Relaxed structures: amorphous Ti39Hf31Si30 oxide

A learned potential made each cell by melting and quenching, and DFT then relaxed it at 0 K.

A cell of the glass, with its volume free (Hf10O66Si10Ti13), relaxed in r2SCAN+rVV10:
99
Lattice="10.7797 0 0 0 10.7797 0 0 0 10.7797" pbc="T T T"
O 8.21 3.875 0.034
O 4.244 6.839 0.067
O 3.515 0.831 0.251
Si 10.295 0.986 0.31
O 1.499 6.215 0.45
O 6.365 0.208 0.826
O 0.754 0.148 0.978
O 10.662 4.52 0.963
O 6.475 7.918 0.972
Hf 7.858 9.515 0.986
Si 9.323 3.601 1.16
O 9.129 6.686 1.199
Si 5.232 4.038 1.28
O 9.661 2.053 1.37
O 3.702 4.49 1.454
O 1.904 8.905 1.508
O 5.526 2.61 1.954
O 6.129 5.228 2.016
Hf 4.891 6.927 1.994
Hf 1.854 4.901 2.103
O 1.473 2.969 2.367
O 9.441 9.572 2.428
Ti 6.028 0.98 2.508
O 8.697 4.07 2.584
Ti 0.67 9.821 2.632
O 6.916 9.845 2.843
Hf 8.042 6.017 2.973
O 3.126 6.502 2.97
O 4.459 8.632 3.009
O 7.617 1.444 3.261
O 0.317 0.657 3.378
Si 0.958 2.14 3.644
O 6.452 7.15 3.63
O 4.701 0.579 3.715
O 0.796 8.137 3.919
O 2.417 10.024 3.908
O 1.157 5.142 3.975
Ti 8.411 10.372 3.983
O 9.25 6.992 4.179
Ti 5.922 8.771 4.244
Hf 2.856 8.017 4.315
Hf 8.602 2.881 4.388
Si 3.261 0.507 4.464
O 2.342 1.821 4.472
O 10.572 2.911 4.471
O 7.747 4.808 4.654
Si 10.281 7.967 4.919
O 9.712 9.482 5.053
O 8.921 0.97 5.162
O 7.207 9.641 5.213
Si 1.662 5.067 5.484
O 4.559 8.448 5.522
O 2.603 6.445 5.787
O 2.907 4.099 5.927
O 3.666 0.262 6.039
O 7.577 2.909 6.169
O 10.736 7.592 6.447
Ti 7.294 4.777 6.477
O 5.571 5.28 6.543
O 0.456 4.946 6.585
O 2.266 8.799 6.597
Ti 9.426 0.068 6.68
O 0.458 10.54 6.903
Ti 3.806 5.351 6.956
O 8.535 5.98 7.024
O 4.974 2.303 7.095
Si 3.71 1.32 7.303
Hf 4.092 9.018 7.462
O 7.473 0.308 7.58
O 9.806 1.622 7.575
Ti 10.242 6.056 7.617
O 2.283 1.916 7.712
O 9.058 9.222 7.722
Ti 6.677 2.065 7.779
O 6.176 8.76 7.805
Ti 0.941 8.897 7.82
O 4.304 7.118 8.208
Si 7.554 9.56 8.19
Ti 0.655 1.235 8.288
O 4.138 0.146 8.384
O 7.201 3.831 8.357
O 2.913 5.025 8.511
O 0.561 7.209 8.897
O 2.544 8.645 9.062
O 0.944 10.342 9.215
O 9.825 5.321 9.288
O 6.151 1.614 9.4
O 6.999 6.076 9.635
Hf 2.656 6.638 9.585
Si 7.059 4.484 9.845
Hf 5.858 7.675 9.756
O 7.415 9.142 9.772
O 0.18 1.904 9.928
Ti 5.035 0.375 10.24
O 4.598 9.372 10.223
O 5.632 4.038 10.494
Hf 2.351 9.996 10.707
O 9.125 10.724 10.742
Ti 10.402 6.147 10.764

A cell of the glass, with its volume free (Hf11O68Si10Ti13), relaxed in r2SCAN+rVV10:
102
Lattice="10.8898 0 0 0 10.8898 0 0 0 10.8898" pbc="T T T"
Hf 7.197 0.836 0.203
Hf 5.877 8.443 0.169
O 7.973 7.908 0.419
O 10.185 2.448 0.569
O 1.785 8.459 0.564
O 9.092 10.523 0.721
O 2.614 5.059 0.777
Hf 4.142 2.117 0.884
O 0.934 0.325 1.006
Hf 8.626 3.879 1.184
O 4.993 5.842 1.238
O 0.226 6.268 1.324
Si 8.423 9.16 1.346
O 4.36 9.086 1.513
Ti 2.29 9.824 1.58
Ti 10.076 1.024 1.743
O 6.879 9.766 1.716
O 5.835 1.258 1.881
O 3.518 0.458 1.965
O 8.215 1.587 1.981
Si 3.691 5.085 1.982
O 4.054 3.529 2.26
O 6.904 3.984 2.335
O 8.531 5.836 2.368
O 9.463 8.626 2.44
Ti 5.077 10.432 2.502
Ti 9.988 6.88 2.574
O 9.699 3.526 2.936
O 6.274 7.308 3.161
O 3.264 5.862 3.322
O 1.769 9.65 3.253
O 10.645 0.582 3.426
Hf 6.85 2.33 3.432
Ti 6.997 5.712 3.549
O 10.428 6.807 4.302
O 5.12 9.938 4.259
O 5.497 4.781 4.397
Si 9.272 3.27 4.457
O 7.92 9.612 4.542
Ti 1.233 0.014 4.598
O 5.446 1.647 4.561
O 8.541 1.756 4.556
O 2.567 1.139 4.659
O 7.891 4.098 4.857
Hf 6.435 8.359 4.92
Ti 4.066 5.642 4.959
O 10.671 9.427 5.218
Ti 9.173 10.808 5.159
O 7.344 6.533 5.252
O 4.25 7.585 5.305
Si 0.047 7.827 5.443
O 10.461 3.473 5.489
O 1.649 7.556 5.487
Hf 4.308 0.538 5.679
O 2.921 4.526 5.846
O 2.836 9.906 5.881
O 0.019 0.928 5.999
Si 2.949 8.309 6.019
Ti 6.972 4.925 6.591
O 8.389 0.151 6.674
Si 10.789 2.405 6.676
O 3.75 2.104 6.845
O 5.334 5.758 6.818
O 10.261 7.381 6.833
Si 2.768 3.398 6.968
O 6.144 8.724 6.972
O 1.305 2.887 7.266
O 5.557 0.558 7.457
O 6.435 3.409 7.502
O 3.171 7.958 7.597
O 9.652 2.662 7.812
O 7.947 5.639 7.952
Hf 5.067 7.313 8.098
Hf 7.231 10.207 8.073
Si 10.147 8.21 8.225
O 8.714 8.901 8.315
O 3.445 3.832 8.389
Hf 5.102 2.36 8.453
O 0.602 9.017 8.521
O 8.28 0.705 9.252
O 0.235 1.129 9.438
O 9.996 7.054 9.41
O 6.599 7.379 9.4
Ti 9.511 2.026 9.5
O 4.526 5.882 9.538
Hf 2.302 8.61 9.515
Ti 8.156 6.338 9.633
O 1.848 6.523 9.562
O 4.349 8.468 9.737
O 0.917 4.295 9.806
Ti 2.647 4.828 9.859
O 2.494 10.577 9.985
O 6.569 9.989 10.06
O 5.376 1.346 10.222
Si 1.491 0.888 10.415
Ti 0.207 5.857 10.444
O 7.892 2.687 10.545
O 4.804 3.666 10.497
O 9.377 5.063 10.57
O 2.472 2.163 10.677
Si 5.413 5.149 10.688
O 7.014 5.194 10.671

A cell of the glass, with its volume free (Hf10O66Si10Ti13), relaxed in r2SCAN+rVV10:
99
Lattice="10.6837 0 0 0 10.6837 0 0 0 10.6837" pbc="T T T"
O 0.554 9.996 0.142
Ti 6.949 9.682 0.156
O 4.501 10.416 0.378
Si 4.988 1.275 0.625
Ti 8.194 2.146 0.636
O 0.916 3.752 0.594
O 9.953 6.286 0.566
O 6.528 3.618 0.683
O 6.598 0.956 0.772
O 7.991 8.117 0.892
Si 3.448 6.137 1.003
O 4.176 7.58 1.147
O 1.069 1.136 1.512
O 8.927 3.533 1.491
O 4.489 5.041 1.597
Si 5.991 4.575 1.892
Ti 4.094 9.251 1.856
Si 0.818 10.07 1.908
O 8.845 0.984 2.034
O 4.302 1.799 2.005
O 7.045 5.788 1.998
O 2.116 6.149 1.961
O 10.497 8.699 2.01
O 6.176 9.297 1.996
O 2.344 9.568 1.994
Hf 9.027 5.418 2.093
Ti 0.983 2.926 2.164
Ti 7.488 8.281 2.69
O 2.488 3.597 2.96
O 5.88 3.642 3.245
O 10.667 4.659 3.189
O 8.904 6.984 3.465
O 0.28 10.403 3.538
Ti 9.321 0.713 3.645
O 10.618 2.233 3.628
Ti 4.046 2.575 3.68
O 4.283 9.373 3.709
O 8.39 9.596 3.688
Hf 1.827 5.534 3.818
O 8.256 4.493 4.081
O 6.487 7.406 4.123
Hf 10.194 8.499 4.278
O 0.81 7.086 4.421
O 5.529 1.575 4.592
O 2.826 1.727 4.723
O 8.512 2.126 4.703
Ti 9.909 3.612 4.679
Ti 6.913 3.109 4.809
O 3.35 6.435 4.79
Hf 5.339 8.686 5.124
O 4.128 3.845 5.234
O 1.096 3.838 5.337
Hf 7.848 6.254 5.279
Si 1.882 2.463 5.845
O 9.016 7.726 5.836
O 6.428 4.758 5.874
O 6.376 10.174 5.911
Si 5.8 1 6.142
O 10.062 9.836 6.113
O 0.807 1.294 6.159
O 9.358 5.004 6.194
Si 3.257 6.837 6.327
O 6.752 2.27 6.496
Si 4.919 4.443 6.478
O 4.073 8.231 6.58
O 6.691 7.503 6.802
Si 0.487 10.638 6.995
O 4.332 5.841 7.099
O 4.576 0.885 7.215
O 2.588 2.862 7.248
O 1.916 6.871 7.198
Hf 8.232 8.928 7.31
O 9.507 2.82 7.419
O 1.723 9.705 7.442
O 8.076 0.202 7.662
Si 9.396 4.428 7.74
O 4.997 3.573 7.866
Ti 3.725 2.01 8.385
O 10.608 0.458 8.463
Ti 8.913 1.48 8.511
O 7.983 4.755 8.459
Hf 5.379 7.437 8.478
Ti 2.016 8.211 8.481
O 10.675 4.896 8.605
O 9.249 8.19 8.733
O 3.644 8.175 9.124
O 6.52 8.919 9.175
O 2.355 1.343 9.436
Hf 6.353 4.001 9.353
O 7.563 2.313 9.478
O 5.773 5.889 9.562
O 0.928 7.58 9.811
O 4.779 2.262 10
Ti 0.753 1.04 10.194
Hf 0.873 5.502 10.233
O 2.877 5.663 10.248
O 9.818 1.936 10.277
O 8.557 10.228 10.419
Hf 9.832 8.414 10.642

A cell of the glass, with its volume free (Hf10O66Si10Ti13), relaxed in r2SCAN+rVV10:
99
Lattice="10.7253 0 0 0 10.7253 0 0 0 10.7253" pbc="T T T"
Ti 3.269 1.185 0.175
O 6.936 1.766 0.159
O 8.226 3.796 0.422
Ti 7.464 5.514 0.553
O 5.748 5.033 0.822
O 3.272 6.043 0.778
Hf 9.223 8.613 0.758
O 5.61 9.867 0.812
O 2.838 10.297 0.8
Hf 4.083 8.496 0.862
O 0.29 9.901 0.877
O 0.132 3.043 1.181
Hf 1.31 6.594 1.505
Ti 7.785 2.379 1.629
O 10.216 7.193 1.64
O 3.71 2.056 1.679
Si 4.596 5.73 1.725
O 7.714 8.717 1.971
O 5.024 7.242 2.091
O 7.949 5.832 2.214
O 2.255 8.278 2.158
Ti 1.401 9.987 2.418
O 6.642 1.119 2.632
O 9.338 1.287 2.598
O 1.227 1.294 2.723
Si 10.712 2.332 2.664
Ti 6.673 9.897 2.766
O 4.131 4.797 2.948
O 7.006 3.439 2.965
O 1.581 5.436 3.037
Ti 3.191 1.722 3.432
O 10.607 9.809 3.429
O 2.991 10.546 3.482
O 5.28 9.393 3.686
O 10.191 3.309 3.822
Si 6.404 2.188 3.915
Si 2.776 4.745 3.876
Si 9.427 0.072 3.97
O 2.373 3.195 4.074
Ti 7.711 5.782 4.05
O 7.964 10.223 4.085
O 4.841 2.042 4.261
O 6.053 5.964 4.631
O 8.535 7.282 4.569
Ti 3.881 9.477 4.895
O 7.466 2.098 5.101
O 10.018 0.905 5.26
O 3.066 5.467 5.293
O 4.086 7.721 5.336
O 8.44 4.804 5.527
O 0.306 6.763 5.48
O 1.989 9.064 5.46
Hf 9.273 2.881 5.611
Si 9.647 7.563 5.711
O 2.037 0.965 5.801
O 9.874 9.132 5.923
Ti 5.016 6.176 6.155
Hf 2.168 7.15 6.172
O 4.49 10.478 6.264
Hf 0.683 10.274 6.49
O 0.171 3.233 6.786
O 5.203 4.475 6.85
Ti 3.273 0.873 7.065
O 9.077 6.99 7.198
O 6.523 6.652 7.299
Ti 8.067 5.244 7.447
O 8.217 3.35 7.527
O 3.508 2.594 7.556
O 3.724 6.795 7.563
O 1.462 5.543 7.764
O 1.155 8.213 7.764
Si 0.489 4.217 7.985
Si 4.596 3.641 8.099
O 2.141 10.564 8.078
O 9.816 5.002 8.436
O 10.347 10.665 8.366
O 7.723 1.035 8.523
Hf 10.638 6.912 8.63
O 6.489 9.173 8.702
O 5.822 2.821 8.81
Ti 6.475 7.459 9.018
O 7.271 5.004 9.139
Si 9.09 0.492 9.205
Ti 7.516 3.035 9.275
O 3.901 4.513 9.254
O 0.968 3.52 9.368
Hf 3.027 6.263 9.374
O 4.397 0.714 9.565
O 10.318 8.461 9.745
Hf 1.253 9.701 9.725
Hf 6.283 0.07 9.851
O 9.628 1.913 9.903
O 4.946 7.325 9.98
O 2.613 8.281 10.098
O 1.064 6.174 10.203
O 1.455 1.257 10.323
O 7.898 7.207 10.34
Si 0.362 2.46 10.399
O 8.456 10.284 10.383

A cell of the glass, with its volume free (Hf11O68Si10Ti13), relaxed in r2SCAN+rVV10:
102
Lattice="10.7883 0 0 0 10.7883 0 0 0 10.7883" pbc="T T T"
Hf 4.982 5.514 0.095
O 4.176 1.203 0.286
Si 3.857 2.841 0.426
O 6.954 5.129 0.435
O 3.245 9.38 0.456
O 1.127 7.452 0.598
Ti 5.114 9.016 0.583
O 6.479 10.19 0.597
O 5.93 7.385 0.723
Ti 7.695 6.621 0.937
Hf 0.735 3.098 0.976
O 3.537 6.522 1.039
O 1.39 10.688 0.96
Si 7.187 0.704 1.252
O 9.432 6.056 1.373
Ti 3.128 0.23 1.464
Ti 10.365 10.411 1.525
O 2.59 2.303 1.577
O 4.428 3.924 1.587
O 10.387 1.58 1.656
O 8.531 0.002 1.852
O 1.778 4.685 1.975
Ti 2.081 6.562 2.135
O 10.172 3.825 2.34
O 6.464 1.541 2.431
O 4.67 9.967 2.355
O 10.135 8.997 2.79
O 7.65 6.551 2.982
Hf 3.104 3.786 3.202
Hf 9.452 5.407 3.348
O 0.391 6.422 3.311
O 3.036 0.483 3.451
O 2.282 8.001 3.515
Hf 9.97 2.278 3.606
O 5.266 7.382 3.594
O 0.071 0.329 3.693
O 3.279 5.759 3.662
O 7.276 9.081 3.728
O 8.062 3.543 3.813
O 1.432 2.558 3.938
Ti 8.868 10 3.923
Si 4.423 10.436 3.893
Si 6.821 7.552 3.991
Ti 6.865 2.24 4.125
O 8.412 1.069 4.29
O 4.948 3.373 4.44
Ti 3.74 7.358 4.523
Ti 1.556 0.521 4.735
O 5.448 0.65 4.668
Hf 0.302 7.992 4.651
O 10.343 3.98 4.946
O 4.053 9.269 4.932
O 9.481 6.625 5.074
O 9.592 9.244 5.305
O 2.755 4.069 5.394
O 6.997 7.117 5.536
O 1.496 9.656 5.536
Ti 1.041 3.345 5.698
Si 4.319 3.88 5.875
O 0.572 1.511 5.984
O 3.209 0.71 6.082
O 6.782 2.216 6.105
Si 8.361 6.599 6.281
O 1.091 7.236 6.358
Ti 4.987 1.179 6.481
O 4.861 5.262 6.478
O 3.889 7.507 6.551
O 8.158 5.045 6.677
Hf 3.013 9.506 6.95
O 4.387 2.797 7.066
Ti 8.014 3.29 7.113
O 5.004 10.19 7.24
O 9.524 2.51 7.518
O 1.376 3.242 7.542
O 8.766 7.545 7.483
Si 4.117 6.219 7.593
Si 1.33 6.966 7.939
O 2.589 5.693 7.956
Hf 0.331 1.313 8.079
O 9.987 10.56 8.092
O 2.481 8.122 8.511
O 1.918 10.598 8.476
O 0.365 5.727 8.557
O 7.348 9.846 8.582
O 5.756 1.125 8.749
O 7.206 3.358 8.705
Si 5.839 10.252 8.669
Hf 9.078 8.979 8.801
O 0.216 7.996 8.93
O 4.907 6.19 8.993
Ti 1.414 4.158 9.098
O 4.971 9.241 9.546
Si 6.394 2.37 9.654
O 0.736 2.322 9.804
Hf 1.51 9.282 10.062
O 5.171 3.306 10.191
O 2.819 3.828 10.299
O 8.589 7.449 10.267
Hf 10.434 6.521 10.442
O 0.174 4.582 10.546
O 10.243 9.672 10.628
O 7.365 1.737 10.786

A cell of the glass, with its volume free (Hf10O66Si10Ti13), relaxed in r2SCAN+rVV10:
99
Lattice="10.7396 0 0 0 10.7396 0 0 0 10.7396" pbc="T T T"
Hf 3.721 0.16 0.008
O 8.354 1.836 0.124
O 5.792 1.165 0.191
Hf 6.583 3.075 0.347
Hf 3.567 4.468 0.338
O 7.177 5.166 0.373
Si 6.526 10.517 0.644
O 1.628 4.186 0.747
O 0.07 0.92 0.863
O 7.634 7.684 1.245
O 5.16 9.859 1.329
O 10.067 8.855 1.433
Ti 0.861 9.699 1.442
O 3.136 1.18 1.646
O 7.841 10.552 1.613
O 5.041 3.618 1.68
Si 7.394 6.142 1.675
Ti 9.414 1.846 1.757
O 1.931 8.258 1.771
O 10.146 3.475 2
O 7.578 2.712 2.182
O 8.826 5.767 2.33
Ti 8.457 8.968 2.295
O 3.393 5.448 2.358
O 6.208 5.99 2.812
Ti 2.835 7.135 2.835
Si 9.759 4.666 3.044
O 1.028 10.62 3.013
O 4.383 7.988 3.099
Ti 2.535 1.062 3.305
O 6.035 0.776 3.438
O 6.911 8.765 3.388
Ti 5.164 9.97 3.375
O 9.297 1.301 3.525
Hf 4.675 4.287 3.504
O 0.311 5.47 3.577
O 3.565 10.568 4.016
Hf 7.458 2.121 4.11
O 3.363 2.805 4.161
O 9.188 9.484 4.175
O 8.941 4.088 4.32
Ti 5.746 7.282 4.258
O 1.139 1.832 4.538
O 6.301 3.771 4.477
O 2.228 6.833 4.517
Ti 10.581 0.152 4.61
Si 1.1 5.761 4.976
O 5.471 8.962 5.11
O 4.822 5.897 5.206
O 7.365 7.003 5.28
Si 2.176 2.812 5.383
Hf 7.516 9.229 5.414
O 1.147 9.908 5.441
O 1.68 4.334 5.492
O 7.155 0.517 5.651
Hf 7.773 4.941 5.782
O 9.865 0.628 6.21
O 7.817 2.844 6.207
O 0.256 6.382 6.168
O 2.555 2.073 6.741
Si 7.041 1.588 6.905
O 4.084 4.081 6.905
Si 4.784 5.486 6.853
O 3.113 9.329 7.03
Si 1.553 9.708 6.984
O 8.406 9.128 7.224
O 6.363 5.269 7.294
O 8.911 5.401 7.306
O 5.591 1.925 7.394
O 0.272 8.78 7.549
O 5.844 9.209 7.597
O 4.063 6.627 7.729
Ti 9.764 10.333 7.699
O 1.12 0.207 7.974
O 8.019 0.97 8.053
Hf 10.6 6.768 8.065
Si 4.344 9.552 8.078
Hf 3.864 2.56 8.21
O 4.216 0.289 8.761
Ti 7.219 8.516 8.777
O 1.714 6.992 8.874
Hf 7.747 5.6 8.999
O 8.832 7.396 8.99
O 2.548 4.186 9.103
Si 3.308 7.078 9.12
Ti 8.913 2.111 9.215
O 7.71 3.511 9.207
O 6.376 7.038 9.202
O 10.732 2.562 9.311
O 9.826 0.19 9.396
O 3.881 8.634 9.38
O 10.326 5.299 9.486
Ti 0.904 0.844 9.794
O 2.568 1.718 9.868
O 4.927 3.453 9.867
Ti 0.925 4.127 9.864
O 6.982 9.727 10.071
O 3.784 6.289 10.446
O 1.848 10.096 10.582
